Relaxed crystal structures

Mg15RuSi16O48 (Cm), relaxed in r2SCAN:
{"group": "Cm", "cell": {"a": 13.363, "b": 10.733, "c": 9.158, "beta": 90.15}, "sites": [["Mg", "2a", 0, 0, 0], ["Mg", "2a", 0.2476, 0, 0.5178], ["Mg", "2a", 0.498, 0, 0.9997], ["Mg", "4b", 0.2494, 0.1247, 0.0187], ["Mg", "4b", 0.2529, 0.3751, 0.0184], ["Mg", "4b", 0.2558, 0.2578, 0.5186], ["Mg", "4b", 0.4958, 0.1263, 0.4948], ["Mg", "4b", 0.4993, 0.2507, 0.0002], ["Mg", "4b", 0.4989, 0.3754, 0.4955], ["Ru", "2a", 0.7182, 0, 0.5308], ["Si", "2a", 0.1254, 0, 0.2584], ["Si", "2a", 0.3749, 0, 0.258], ["Si", "2a", 0.6251, 0, 0.2531], ["Si", "2a", 0.8741, 0, 0.2598], ["Si", "4b", 0.1223, 0.3719, 0.7661], ["Si", "4b", 0.1255, 0.1247, 0.7575], ["Si", "4b", 0.1259, 0.2488, 0.2563], ["Si", "4b", 0.3738, 0.1254, 0.7585], ["Si", "4b", 0.376, 0.2503, 0.2557], ["Si", "4b", 0.3776, 0.3767, 0.76], ["O", "2a", 0.0009, 0, 0.3298], ["O", "2a", 0.098, 0, 0.6321], ["O", "2a", 0.1541, 0, 0.8825], ["O", "2a", 0.2504, 0, 0.1854], ["O", "2a", 0.3465, 0, 0.8832], ["O", "2a", 0.4022, 0, 0.6332], ["O", "2a", 0.5001, 0, 0.3296], ["O", "2a", 0.5909, 0, 0.6392], ["O", "2a", 0.6511, 0, 0.8869], ["O", "2a", 0.7504, 0, 0.1835], ["O", "2a", 0.849, 0, 0.8867], ["O", "2a", 0.9072, 0, 0.6381], ["O", "4b", 0.0014, 0.1254, 0.8328], ["O", "4b", 0.0015, 0.2502, 0.3284], ["O", "4b", 0.0967, 0.2517, 0.6348], ["O", "4b", 0.0969, 0.3744, 0.1299], ["O", "4b", 0.0977, 0.1242, 0.1317], ["O", "4b", 0.1517, 0.3749, 0.3779], ["O", "4b", 0.1531, 0.2489, 0.8859], ["O", "4b", 0.1537, 0.1251, 0.383], ["O", "4b", 0.2492, 0.3765, 0.6942], ["O", "4b", 0.2499, 0.1266, 0.6841], ["O", "4b", 0.2504, 0.2496, 0.1836], ["O", "4b", 0.3473, 0.2504, 0.8832], ["O", "4b", 0.3484, 0.1253, 0.383], ["O", "4b", 0.3508, 0.3723, 0.3789], ["O", "4b", 0.4023, 0.2514, 0.6328], ["O", "4b", 0.4028, 0.1246, 0.1315], ["O", "4b", 0.4034, 0.3747, 0.1296], ["O", "4b", 0.4988, 0.1256, 0.8335]]}

Mg15TaSi16O48 (Cm), relaxed in r2SCAN:
{"group": "Cm", "cell": {"a": 10.89, "b": 13.372, "c": 9.464, "beta": 98.29}, "sites": [["Mg", "2a", 0, 0, 0], ["Mg", "2a", 0.0557, 0, 0.5223], ["Mg", "2a", 0.2494, 0, 0.9995], ["Mg", "2a", 0.3145, 0, 0.5197], ["Mg", "2a", 0.4989, 0, 0.999], ["Mg", "2a", 0.5739, 0, 0.5222], ["Mg", "2a", 0.7501, 0, 0.002], ["Mg", "4b", 0.0574, 0.25, 0.4622], ["Mg", "4b", 0.1226, 0.2497, 0.9828], ["Mg", "4b", 0.3074, 0.2484, 0.4616], ["Mg", "4b", 0.3723, 0.2493, 0.9823], ["Ta", "2a", 0.8136, 0, 0.5121], ["Si", "4b", 0.1504, 0.3763, 0.2331], ["Si", "4b", 0.155, 0.1228, 0.2358], ["Si", "4b", 0.2177, 0.1265, 0.7463], ["Si", "4b", 0.2176, 0.3728, 0.7532], ["Si", "4b", 0.4032, 0.1228, 0.2355], ["Si", "4b", 0.4071, 0.3763, 0.2334], ["Si", "4b", 0.468, 0.1265, 0.7463], ["Si", "4b", 0.4697, 0.3727, 0.753], ["O", "2a", 0.1458, 0, 0.1621], ["O", "2a", 0.2073, 0, 0.6728], ["O", "2a", 0.394, 0, 0.1615], ["O", "2a", 0.4599, 0, 0.6728], ["O", "2a", 0.6434, 0, 0.1625], ["O", "2a", 0.7156, 0, 0.6965], ["O", "2a", 0.8963, 0, 0.1629], ["O", "2a", 0.9577, 0, 0.6966], ["O", "4b", 0.0124, 0.3466, 0.1115], ["O", "4b", 0.0149, 0.1533, 0.1123], ["O", "4b", 0.0403, 0.4006, 0.3531], ["O", "4b", 0.0474, 0.0993, 0.3536], ["O", "4b", 0.0764, 0.1506, 0.629], ["O", "4b", 0.0798, 0.3494, 0.6288], ["O", "4b", 0.1065, 0.4017, 0.8725], ["O", "4b", 0.1108, 0.0984, 0.8727], ["O", "4b", 0.1636, 0.2515, 0.3088], ["O", "4b", 0.2271, 0.2497, 0.8191], ["O", "4b", 0.263, 0.3476, 0.1127], ["O", "4b", 0.2642, 0.1534, 0.1136], ["O", "4b", 0.2934, 0.4018, 0.3503], ["O", "4b", 0.2942, 0.099, 0.3553], ["O", "4b", 0.3278, 0.1522, 0.6265], ["O", "4b", 0.3279, 0.3521, 0.6273], ["O", "4b", 0.3579, 0.097, 0.868], ["O", "4b", 0.3593, 0.3986, 0.8767], ["O", "4b", 0.4128, 0.2516, 0.3087], ["O", "4b", 0.4768, 0.2497, 0.819]]}

Mg15MoSi16O48 (Cm), relaxed in r2SCAN:
{"group": "Cm", "cell": {"a": 13.35, "b": 10.746, "c": 9.184, "beta": 90.26}, "sites": [["Mg", "2a", 0, 0, 0], ["Mg", "2a", 0.2468, 0, 0.4814], ["Mg", "2a", 0.4973, 0, 0.0011], ["Mg", "4b", 0.2488, 0.1249, 0.9801], ["Mg", "4b", 0.2512, 0.375, 0.9814], ["Mg", "4b", 0.2521, 0.2551, 0.4764], ["Mg", "4b", 0.4946, 0.1261, 0.5052], ["Mg", "4b", 0.4985, 0.2501, 0.9997], ["Mg", "4b", 0.4989, 0.3753, 0.5036], ["Mo", "2a", 0.728, 0, 0.4753], ["Si", "2a", 0.1235, 0, 0.7407], ["Si", "2a", 0.3727, 0, 0.7413], ["Si", "2a", 0.6221, 0, 0.7488], ["Si", "2a", 0.8731, 0, 0.7425], ["Si", "4b", 0.1234, 0.2492, 0.7436], ["Si", "4b", 0.1237, 0.3723, 0.2332], ["Si", "4b", 0.1254, 0.1246, 0.2408], ["Si", "4b", 0.3735, 0.2502, 0.743], ["Si", "4b", 0.3745, 0.1252, 0.2406], ["Si", "4b", 0.3771, 0.3759, 0.2371], ["O", "2a", 0.0982, 0, 0.3663], ["O", "2a", 0.1532, 0, 0.1161], ["O", "2a", 0.2485, 0, 0.8133], ["O", "2a", 0.3468, 0, 0.1163], ["O", "2a", 0.4038, 0, 0.3665], ["O", "2a", 0.4967, 0, 0.6707], ["O", "2a", 0.5956, 0, 0.3611], ["O", "2a", 0.6505, 0, 0.1116], ["O", "2a", 0.7485, 0, 0.8178], ["O", "2a", 0.8495, 0, 0.1106], ["O", "2a", 0.9059, 0, 0.3612], ["O", "2a", 0.9989, 0, 0.6696], ["O", "4b", 0.0009, 0.1255, 0.1669], ["O", "4b", 0.0945, 0.3742, 0.8716], ["O", "4b", 0.0963, 0.1242, 0.8672], ["O", "4b", 0.0985, 0.2515, 0.3642], ["O", "4b", 0.1478, 0.3758, 0.6252], ["O", "4b", 0.1508, 0.1255, 0.6162], ["O", "4b", 0.1523, 0.2481, 0.1128], ["O", "4b", 0.2485, 0.2501, 0.8155], ["O", "4b", 0.2505, 0.1254, 0.3138], ["O", "4b", 0.2508, 0.3749, 0.2986], ["O", "4b", 0.3453, 0.1256, 0.6156], ["O", "4b", 0.3479, 0.2488, 0.1143], ["O", "4b", 0.3477, 0.3742, 0.621], ["O", "4b", 0.4007, 0.1246, 0.867], ["O", "4b", 0.4023, 0.3745, 0.8693], ["O", "4b", 0.4029, 0.2513, 0.366], ["O", "4b", 0.4985, 0.2501, 0.6707], ["O", "4b", 0.4993, 0.1254, 0.1671]]}

Mg15TaSi16O48 (Cm), relaxed in r2SCAN:
{"group": "Cm", "cell": {"a": 13.363, "b": 10.755, "c": 9.204, "beta": 89.98}, "sites": [["Mg", "2a", 0, 0, 0], ["Mg", "2a", 0.2456, 0, 0.4797], ["Mg", "2a", 0.4961, 0, 0.0004], ["Mg", "4b", 0.2485, 0.1248, 0.9796], ["Mg", "4b", 0.2512, 0.375, 0.9814], ["Mg", "4b", 0.2557, 0.2516, 0.4768], ["Mg", "4b", 0.4958, 0.1261, 0.5042], ["Mg", "4b", 0.4982, 0.2504, 0.9992], ["Mg", "4b", 0.4984, 0.3753, 0.5036], ["Ta", "2a", 0.725, 0, 0.475], ["Si", "2a", 0.1241, 0, 0.7401], ["Si", "2a", 0.373, 0, 0.7403], ["Si", "2a", 0.6218, 0, 0.7504], ["Si", "2a", 0.8738, 0, 0.7428], ["Si", "4b", 0.124, 0.2489, 0.7436], ["Si", "4b", 0.1222, 0.3726, 0.2317], ["Si", "4b", 0.1245, 0.1249, 0.2402], ["Si", "4b", 0.3743, 0.2502, 0.7434], ["Si", "4b", 0.3738, 0.1251, 0.2392], ["Si", "4b", 0.3765, 0.376, 0.2369], ["O", "2a", 0.0975, 0, 0.3658], ["O", "2a", 0.1527, 0, 0.1157], ["O", "2a", 0.2488, 0, 0.8126], ["O", "2a", 0.3461, 0, 0.1151], ["O", "2a", 0.4021, 0, 0.3648], ["O", "2a", 0.4978, 0, 0.6699], ["O", "2a", 0.592, 0, 0.3552], ["O", "2a", 0.6504, 0, 0.1097], ["O", "2a", 0.7486, 0, 0.8178], ["O", "2a", 0.8488, 0, 0.111], ["O", "2a", 0.9062, 0, 0.3593], ["O", "2a", 0.9997, 0, 0.6694], ["O", "4b", 0.0004, 0.1256, 0.166], ["O", "4b", 0.0943, 0.3743, 0.8714], ["O", "4b", 0.0966, 0.1241, 0.8664], ["O", "4b", 0.0968, 0.2516, 0.3632], ["O", "4b", 0.149, 0.3744, 0.6263], ["O", "4b", 0.1518, 0.1253, 0.6157], ["O", "4b", 0.1517, 0.248, 0.1122], ["O", "4b", 0.2489, 0.2498, 0.8159], ["O", "4b", 0.2495, 0.1255, 0.3128], ["O", "4b", 0.2494, 0.3749, 0.299], ["O", "4b", 0.3463, 0.1256, 0.6152], ["O", "4b", 0.3473, 0.2491, 0.1139], ["O", "4b", 0.3492, 0.3735, 0.622], ["O", "4b", 0.4008, 0.1244, 0.8661], ["O", "4b", 0.4025, 0.3747, 0.8697], ["O", "4b", 0.4017, 0.251, 0.3651], ["O", "4b", 0.4993, 0.25, 0.6706], ["O", "4b", 0.4982, 0.1258, 0.1648]]}

Mg15WSi16O48 (Cm), relaxed in r2SCAN:
{"group": "Cm", "cell": {"a": 10.874, "b": 13.363, "c": 9.455, "beta": 98.28}, "sites": [["Mg", "2a", 0, 0, 0], ["Mg", "2a", 0.0525, 0, 0.522], ["Mg", "2a", 0.2493, 0, 0.9995], ["Mg", "2a", 0.3144, 0, 0.5193], ["Mg", "2a", 0.4988, 0, 0.9989], ["Mg", "2a", 0.5771, 0, 0.5219], ["Mg", "2a", 0.7502, 0, 0.0021], ["Mg", "4b", 0.0575, 0.25, 0.4627], ["Mg", "4b", 0.1226, 0.2497, 0.9834], ["Mg", "4b", 0.3075, 0.2499, 0.4626], ["Mg", "4b", 0.3724, 0.2491, 0.9828], ["W", "2a", 0.8137, 0, 0.5135], ["Si", "4b", 0.1503, 0.3766, 0.2338], ["Si", "4b", 0.1551, 0.1228, 0.2363], ["Si", "4b", 0.2176, 0.1263, 0.746], ["Si", "4b", 0.2177, 0.3725, 0.753], ["Si", "4b", 0.4032, 0.1228, 0.2359], ["Si", "4b", 0.4074, 0.3765, 0.234], ["Si", "4b", 0.4681, 0.1263, 0.746], ["Si", "4b", 0.4695, 0.3723, 0.7527], ["O", "2a", 0.1459, 0, 0.1622], ["O", "2a", 0.2066, 0, 0.6721], ["O", "2a", 0.394, 0, 0.1616], ["O", "2a", 0.4605, 0, 0.6722], ["O", "2a", 0.6431, 0, 0.1625], ["O", "2a", 0.7168, 0, 0.6939], ["O", "2a", 0.8966, 0, 0.163], ["O", "2a", 0.9558, 0, 0.694], ["O", "4b", 0.0123, 0.3465, 0.1119], ["O", "4b", 0.0151, 0.1535, 0.1128], ["O", "4b", 0.0405, 0.4008, 0.3536], ["O", "4b", 0.0473, 0.0991, 0.3541], ["O", "4b", 0.0763, 0.1508, 0.6291], ["O", "4b", 0.08, 0.3492, 0.629], ["O", "4b", 0.1071, 0.4021, 0.8723], ["O", "4b", 0.1102, 0.0979, 0.8724], ["O", "4b", 0.1639, 0.2518, 0.3096], ["O", "4b", 0.2271, 0.2494, 0.8196], ["O", "4b", 0.2632, 0.3478, 0.1141], ["O", "4b", 0.2642, 0.1536, 0.1136], ["O", "4b", 0.2942, 0.099, 0.3554], ["O", "4b", 0.2936, 0.4035, 0.3517], ["O", "4b", 0.3278, 0.1525, 0.6265], ["O", "4b", 0.328, 0.3525, 0.6282], ["O", "4b", 0.358, 0.0967, 0.868], ["O", "4b", 0.3593, 0.3988, 0.8772], ["O", "4b", 0.4127, 0.2518, 0.3095], ["O", "4b", 0.4769, 0.2494, 0.8195]]}

Mg15MoSi16O48 (Cm), relaxed in r2SCAN:
{"group": "Cm", "cell": {"a": 10.867, "b": 13.368, "c": 9.449, "beta": 98.29}, "sites": [["Mg", "2a", 0, 0, 0], ["Mg", "2a", 0.0528, 0, 0.5222], ["Mg", "2a", 0.2495, 0, 0.9996], ["Mg", "2a", 0.3145, 0, 0.5192], ["Mg", "2a", 0.499, 0, 0.9989], ["Mg", "2a", 0.5769, 0, 0.522], ["Mg", "2a", 0.7502, 0, 0.0016], ["Mg", "4b", 0.0576, 0.2499, 0.4625], ["Mg", "4b", 0.1228, 0.2495, 0.9833], ["Mg", "4b", 0.3076, 0.25, 0.4621], ["Mg", "4b", 0.3725, 0.249, 0.9827], ["Mo", "2a", 0.8139, 0, 0.5144], ["Si", "4b", 0.1511, 0.3765, 0.2337], ["Si", "4b", 0.1551, 0.1228, 0.2363], ["Si", "4b", 0.2177, 0.1263, 0.7458], ["Si", "4b", 0.2179, 0.3725, 0.7524], ["Si", "4b", 0.4035, 0.1228, 0.2359], ["Si", "4b", 0.4069, 0.3765, 0.2339], ["Si", "4b", 0.4682, 0.1264, 0.7458], ["Si", "4b", 0.4694, 0.3724, 0.7522], ["O", "2a", 0.1458, 0, 0.1624], ["O", "2a", 0.2068, 0, 0.6719], ["O", "2a", 0.3944, 0, 0.1619], ["O", "2a", 0.4604, 0, 0.6719], ["O", "2a", 0.6437, 0, 0.1624], ["O", "2a", 0.7156, 0, 0.6928], ["O", "2a", 0.8963, 0, 0.1629], ["O", "2a", 0.9569, 0, 0.6929], ["O", "4b", 0.0127, 0.3466, 0.1118], ["O", "4b", 0.015, 0.1534, 0.1126], ["O", "4b", 0.0415, 0.401, 0.3538], ["O", "4b", 0.0466, 0.099, 0.3543], ["O", "4b", 0.0763, 0.1508, 0.6286], ["O", "4b", 0.0801, 0.3492, 0.6285], ["O", "4b", 0.1072, 0.4021, 0.8719], ["O", "4b", 0.1102, 0.0979, 0.8721], ["O", "4b", 0.1638, 0.2512, 0.3091], ["O", "4b", 0.2272, 0.2495, 0.8193], ["O", "4b", 0.2633, 0.3475, 0.1133], ["O", "4b", 0.2643, 0.1533, 0.1133], ["O", "4b", 0.2943, 0.0989, 0.3554], ["O", "4b", 0.2937, 0.4021, 0.3515], ["O", "4b", 0.3279, 0.1525, 0.6262], ["O", "4b", 0.3281, 0.3522, 0.6279], ["O", "4b", 0.3581, 0.0967, 0.8678], ["O", "4b", 0.3593, 0.3991, 0.8764], ["O", "4b", 0.4131, 0.2513, 0.309], ["O", "4b", 0.477, 0.2495, 0.8192]]}

Mg15ZrSi16O48 (Cmm2), relaxed in r2SCAN:
{"group": "Cmm2", "cell": {"a": 10.76, "b": 13.348, "c": 9.207}, "sites": [["Mg", "2a", 0, 0, 0], ["Mg", "4c", 0.25, 0.25, 0.4803], ["Mg", "4d", 0.1253, 0, 0.502], ["Mg", "4d", 0.2508, 0, 0.0086], ["Mg", "4d", 0.3751, 0, 0.4988], ["Mg", "4e", 0, 0.2479, 0.4791], ["Mg", "8f", 0.1253, 0.2472, 0.9763], ["Zr", "2b", 0, 0.5, 0], ["Si", "4e", 0, 0.1243, 0.7402], ["Si", "4e", 0, 0.3729, 0.7318], ["Si", "8f", 0.1248, 0.125, 0.241], ["Si", "8f", 0.1263, 0.3743, 0.247], ["Si", "8f", 0.2498, 0.3749, 0.738], ["O", "2a", 0, 0, 0.6687], ["O", "2b", 0, 0.5, 0.6609], ["O", "4c", 0.25, 0.25, 0.8108], ["O", "4d", 0.1239, 0, 0.169], ["O", "4d", 0.2512, 0, 0.6664], ["O", "4d", 0.3731, 0, 0.1914], ["O", "4e", 0, 0.0977, 0.3652], ["O", "4e", 0, 0.1537, 0.1147], ["O", "4e", 0, 0.2472, 0.8099], ["O", "4e", 0, 0.3501, 0.1167], ["O", "4e", 0, 0.3993, 0.3712], ["O", "8f", 0.122, 0.3987, 0.8555], ["O", "8f", 0.1246, 0.1515, 0.6147], ["O", "8f", 0.125, 0.2499, 0.3125], ["O", "8f", 0.1264, 0.0969, 0.8659], ["O", "8f", 0.1261, 0.3452, 0.6093], ["O", "8f", 0.2469, 0.0988, 0.3689], ["O", "8f", 0.2488, 0.3484, 0.1166]]}

Mg15ZrSi16O48 (Cmm2), relaxed in PBE0:
{"group": "Cmm2", "cell": {"a": 10.737, "b": 13.326, "c": 9.196}, "sites": [["Mg", "2a", 0, 0, 0], ["Mg", "4c", 0.25, 0.25, 0.4796], ["Mg", "4d", 0.1254, 0, 0.502], ["Mg", "4d", 0.251, 0, 0.0087], ["Mg", "4d", 0.3751, 0, 0.4987], ["Mg", "4e", 0, 0.2482, 0.4785], ["Mg", "8f", 0.1253, 0.247, 0.9755], ["Zr", "2b", 0, 0.5, 0.9998], ["Si", "4e", 0, 0.1243, 0.7398], ["Si", "4e", 0, 0.3731, 0.7318], ["Si", "8f", 0.1248, 0.125, 0.2407], ["Si", "8f", 0.1262, 0.3744, 0.2465], ["Si", "8f", 0.2498, 0.3749, 0.7376], ["O", "2a", 0, 0, 0.6684], ["O", "2b", 0, 0.5, 0.6607], ["O", "4c", 0.25, 0.25, 0.8103], ["O", "4d", 0.1239, 0, 0.1688], ["O", "4d", 0.2511, 0, 0.6662], ["O", "4d", 0.3731, 0, 0.1908], ["O", "4e", 0, 0.0977, 0.3645], ["O", "4e", 0, 0.1536, 0.1146], ["O", "4e", 0, 0.2474, 0.8095], ["O", "4e", 0, 0.3503, 0.1166], ["O", "4e", 0, 0.3993, 0.3705], ["O", "8f", 0.1222, 0.3989, 0.8552], ["O", "8f", 0.1246, 0.1515, 0.6146], ["O", "8f", 0.125, 0.2499, 0.3119], ["O", "8f", 0.1263, 0.097, 0.8651], ["O", "8f", 0.1261, 0.3453, 0.6094], ["O", "8f", 0.247, 0.0989, 0.3683], ["O", "8f", 0.2489, 0.3484, 0.1165]]}

AgMg15Si16O48 (Cmm2), relaxed in r2SCAN:
{"group": "Cmm2", "cell": {"a": 10.747, "b": 13.381, "c": 9.155}, "sites": [["Ag", "2a", 0, 0, 0], ["Mg", "2b", 0, 0.5, 0.0003], ["Mg", "4c", 0.25, 0.25, 0.519], ["Mg", "4d", 0.1249, 0, 0.5009], ["Mg", "4d", 0.2477, 0, 0.0009], ["Mg", "4d", 0.3753, 0, 0.5006], ["Mg", "4e", 0, 0.2514, 0.5192], ["Mg", "8f", 0.1253, 0.2499, 0.0231], ["Si", "4e", 0, 0.1254, 0.2629], ["Si", "4e", 0, 0.3755, 0.2604], ["Si", "8f", 0.1247, 0.1284, 0.7568], ["Si", "8f", 0.1251, 0.3756, 0.7606], ["Si", "8f", 0.2492, 0.3747, 0.2632], ["O", "2a", 0, 0, 0.3337], ["O", "2b", 0, 0.5, 0.3336], ["O", "4c", 0.25, 0.25, 0.1909], ["O", "4d", 0.1278, 0, 0.8237], ["O", "4d", 0.2505, 0, 0.3357], ["O", "4d", 0.3739, 0, 0.8341], ["O", "4e", 0, 0.0985, 0.6325], ["O", "4e", 0, 0.1584, 0.8787], ["O", "4e", 0, 0.2502, 0.1891], ["O", "4e", 0, 0.3483, 0.8859], ["O", "4e", 0, 0.4037, 0.6355], ["O", "8f", 0.1243, 0.3475, 0.3871], ["O", "8f", 0.125, 0.1532, 0.3894], ["O", "8f", 0.1248, 0.4027, 0.1358], ["O", "8f", 0.1256, 0.2515, 0.6852], ["O", "8f", 0.1284, 0.1002, 0.1404], ["O", "8f", 0.2488, 0.153, 0.8853], ["O", "8f", 0.2499, 0.4026, 0.6345]]}

AgMg15Si16O48 (Cmm2), relaxed in HSEsol:
{"group": "Cmm2", "cell": {"a": 10.668, "b": 13.278, "c": 9.081}, "sites": [["Ag", "2a", 0, 0, 0], ["Mg", "2b", 0, 0.5, 0.0011], ["Mg", "4c", 0.25, 0.25, 0.5194], ["Mg", "4d", 0.1249, 0, 0.5017], ["Mg", "4d", 0.2482, 0, 0.002], ["Mg", "4d", 0.3753, 0, 0.5014], ["Mg", "4e", 0, 0.2513, 0.5196], ["Mg", "8f", 0.1253, 0.2501, 0.0234], ["Si", "4e", 0, 0.1254, 0.2633], ["Si", "4e", 0, 0.3754, 0.2611], ["Si", "8f", 0.1248, 0.1283, 0.7577], ["Si", "8f", 0.1251, 0.3756, 0.7611], ["Si", "8f", 0.2493, 0.3748, 0.2637], ["O", "2a", 0, 0, 0.3341], ["O", "2b", 0, 0.5, 0.3338], ["O", "4c", 0.25, 0.25, 0.1917], ["O", "4d", 0.1269, 0, 0.8256], ["O", "4d", 0.2505, 0, 0.3358], ["O", "4d", 0.3739, 0, 0.8343], ["O", "4e", 0, 0.0983, 0.6333], ["O", "4e", 0, 0.1588, 0.8797], ["O", "4e", 0, 0.2502, 0.19], ["O", "4e", 0, 0.3484, 0.8866], ["O", "4e", 0, 0.4038, 0.6358], ["O", "8f", 0.1244, 0.3474, 0.3879], ["O", "8f", 0.125, 0.1532, 0.3898], ["O", "8f", 0.1249, 0.4027, 0.1362], ["O", "8f", 0.1257, 0.2516, 0.6861], ["O", "8f", 0.1281, 0.0999, 0.1404], ["O", "8f", 0.2489, 0.153, 0.8861], ["O", "8f", 0.2499, 0.0972, 0.6351]]}

Mg15OsSi16O48 (Cm), relaxed in r2SCAN:
{"group": "Cm", "cell": {"a": 13.372, "b": 10.731, "c": 9.18, "beta": 90.21}, "sites": [["Mg", "2a", 0, 0, 0], ["Mg", "2a", 0.2469, 0, 0.5182], ["Mg", "2a", 0.4967, 0, 0.9996], ["Mg", "4b", 0.2488, 0.1247, 0.019], ["Mg", "4b", 0.2527, 0.3751, 0.0179], ["Mg", "4b", 0.2561, 0.2586, 0.5199], ["Mg", "4b", 0.4952, 0.1263, 0.4945], ["Mg", "4b", 0.4986, 0.2507, 0.0006], ["Mg", "4b", 0.4985, 0.3755, 0.4952], ["Os", "2a", 0.7164, 0, 0.5305], ["Si", "2a", 0.125, 0, 0.2586], ["Si", "2a", 0.3743, 0, 0.2582], ["Si", "2a", 0.6242, 0, 0.2508], ["Si", "2a", 0.8739, 0, 0.2587], ["Si", "4b", 0.1214, 0.3717, 0.7677], ["Si", "4b", 0.125, 0.1247, 0.7577], ["Si", "4b", 0.1255, 0.2487, 0.256], ["Si", "4b", 0.3731, 0.1255, 0.7588], ["Si", "4b", 0.3756, 0.2502, 0.2555], ["Si", "4b", 0.3775, 0.3769, 0.7608], ["O", "2a", 0.0008, 0, 0.3295], ["O", "2a", 0.0977, 0, 0.6323], ["O", "2a", 0.1537, 0, 0.8824], ["O", "2a", 0.2499, 0, 0.1858], ["O", "2a", 0.3459, 0, 0.8832], ["O", "2a", 0.4014, 0, 0.6337], ["O", "2a", 0.4992, 0, 0.3292], ["O", "2a", 0.5893, 0, 0.6419], ["O", "2a", 0.6502, 0, 0.8882], ["O", "2a", 0.7499, 0, 0.182], ["O", "2a", 0.8492, 0, 0.8875], ["O", "2a", 0.9075, 0, 0.6394], ["O", "4b", 0.0012, 0.1256, 0.8332], ["O", "4b", 0.0012, 0.2503, 0.3283], ["O", "4b", 0.0961, 0.252, 0.6356], ["O", "4b", 0.0959, 0.3741, 0.1291], ["O", "4b", 0.0974, 0.1241, 0.1319], ["O", "4b", 0.151, 0.3759, 0.3753], ["O", "4b", 0.1533, 0.1254, 0.3829], ["O", "4b", 0.1527, 0.2486, 0.8863], ["O", "4b", 0.2494, 0.1269, 0.6844], ["O", "4b", 0.2486, 0.3775, 0.6966], ["O", "4b", 0.2499, 0.2497, 0.1833], ["O", "4b", 0.3468, 0.2504, 0.8834], ["O", "4b", 0.3479, 0.1256, 0.383], ["O", "4b", 0.3509, 0.3727, 0.3777], ["O", "4b", 0.402, 0.1245, 0.1317], ["O", "4b", 0.4016, 0.2517, 0.6333], ["O", "4b", 0.4032, 0.3745, 0.1293], ["O", "4b", 0.498, 0.1258, 0.8343]]}

Mg15NbSi16O48 (Cm), relaxed in r2SCAN:
{"group": "Cm", "cell": {"a": 10.884, "b": 13.378, "c": 9.462, "beta": 98.29}, "sites": [["Mg", "2a", 0, 0, 0], ["Mg", "2a", 0.0559, 0, 0.5226], ["Mg", "2a", 0.2495, 0, 0.9997], ["Mg", "2a", 0.3145, 0, 0.5197], ["Mg", "2a", 0.4991, 0, 0.999], ["Mg", "2a", 0.5738, 0, 0.5225], ["Mg", "2a", 0.7501, 0, 0.0015], ["Mg", "4b", 0.0576, 0.2499, 0.4621], ["Mg", "4b", 0.1227, 0.2496, 0.9828], ["Mg", "4b", 0.3074, 0.2483, 0.4612], ["Mg", "4b", 0.3723, 0.2491, 0.9822], ["Nb", "2a", 0.8137, 0, 0.5127], ["Si", "4b", 0.1509, 0.3762, 0.2329], ["Si", "4b", 0.155, 0.1227, 0.2359], ["Si", "4b", 0.2178, 0.1265, 0.7463], ["Si", "4b", 0.2177, 0.3728, 0.7529], ["Si", "4b", 0.4035, 0.1228, 0.2356], ["Si", "4b", 0.4068, 0.3762, 0.2332], ["Si", "4b", 0.4681, 0.1265, 0.7462], ["Si", "4b", 0.4696, 0.3727, 0.7527], ["O", "2a", 0.1457, 0, 0.1624], ["O", "2a", 0.2074, 0, 0.6728], ["O", "2a", 0.3944, 0, 0.1618], ["O", "2a", 0.4599, 0, 0.6727], ["O", "2a", 0.6438, 0, 0.1624], ["O", "2a", 0.7148, 0, 0.6959], ["O", "2a", 0.8961, 0, 0.1627], ["O", "2a", 0.9585, 0, 0.696], ["O", "4b", 0.0126, 0.3467, 0.1115], ["O", "4b", 0.0149, 0.1533, 0.1122], ["O", "4b", 0.0412, 0.4007, 0.3533], ["O", "4b", 0.0467, 0.0992, 0.3538], ["O", "4b", 0.0764, 0.1506, 0.6288], ["O", "4b", 0.0799, 0.3494, 0.6286], ["O", "4b", 0.1065, 0.4017, 0.8723], ["O", "4b", 0.1108, 0.0984, 0.8726], ["O", "4b", 0.1635, 0.251, 0.3085], ["O", "4b", 0.2271, 0.2496, 0.819], ["O", "4b", 0.2631, 0.3472, 0.1119], ["O", "4b", 0.2643, 0.1531, 0.1135], ["O", "4b", 0.2935, 0.4006, 0.3496], ["O", "4b", 0.2943, 0.0989, 0.3555], ["O", "4b", 0.3279, 0.1522, 0.6265], ["O", "4b", 0.328, 0.3515, 0.6274], ["O", "4b", 0.3581, 0.097, 0.8681], ["O", "4b", 0.3593, 0.3988, 0.8763], ["O", "4b", 0.4131, 0.2511, 0.3084], ["O", "4b", 0.4769, 0.2497, 0.819]]}
